Relaxed crystal structures

LaB2O4Cl (C2), relaxed in r2SCAN:
{"group": "C2", "cell": {"a": 12.635, "b": 4.231, "c": 8.208, "beta": 98.3}, "sites": [["La", "4c", 0.2336, 0.24, 0.2214], ["B", "4c", 0.0308, 0.6547, 0.1929], ["B", "4c", 0.925, 0.1533, 0.1486], ["O", "4c", 0.0175, 0.3291, 0.1803], ["O", "4c", 0.1306, 0.7584, 0.2047], ["O", "4c", 0.9373, 0.8302, 0.1823], ["O", "4c", 0.8277, 0.2503, 0.0806], ["Cl", "4c", 0.1496, 0.2632, 0.5435]]}

LaB3O6 (C2), relaxed in r2SCAN:
{"group": "C2", "cell": {"a": 12.672, "b": 4.215, "c": 10.076, "beta": 101.35}, "sites": [["La", "4c", 0.2277, 0.24, 0.1763], ["B", "4c", 0.0194, 0.6726, 0.1616], ["B", "4c", 0.9203, 0.168, 0.1437], ["B", "4c", 0.2648, 0.6671, 0.4389], ["O", "4c", 0.0123, 0.3465, 0.1831], ["O", "4c", 0.1081, 0.7793, 0.1277], ["O", "4c", 0.931, 0.8487, 0.1823], ["O", "4c", 0.8266, 0.2675, 0.071], ["O", "4c", 0.2876, 0.7698, 0.3243], ["O", "4c", 0.2406, 0.3429, 0.4456]]}

LaB2O4Cl (C2), relaxed in PBEsol:
{"group": "C2", "cell": {"a": 12.56, "b": 4.221, "c": 8.098, "beta": 97.75}, "sites": [["La", "4c", 0.2327, 0.24, 0.2215], ["B", "4c", 0.0305, 0.6535, 0.1953], ["B", "4c", 0.924, 0.1523, 0.1515], ["O", "4c", 0.0178, 0.3262, 0.1832], ["O", "4c", 0.131, 0.7589, 0.2072], ["O", "4c", 0.9356, 0.8272, 0.1845], ["O", "4c", 0.8266, 0.2505, 0.08], ["Cl", "4c", 0.1516, 0.2625, 0.5461]]}

LaB2O4Cl (P-1), relaxed in PBEsol:
{"group": "P-1", "cell": {"a": 4.227, "b": 6.585, "c": 8.096, "alpha": 82.63, "beta": 89.42, "gamma": 72.2}, "sites": [["La", "2i", 0.2116, 0.0342, 0.222], ["B", "2i", 0.1685, 0.3479, 0.8512], ["B", "2i", 0.4343, 0.4387, 0.1942], ["O", "2i", 0.0955, 0.4643, 0.179], ["O", "2i", 0.1616, 0.1526, 0.9209], ["O", "2i", 0.3665, 0.7631, 0.7898], ["O", "2i", 0.4825, 0.3714, 0.8183], ["Cl", "2i", 0.151, 0.1989, 0.5458]]}
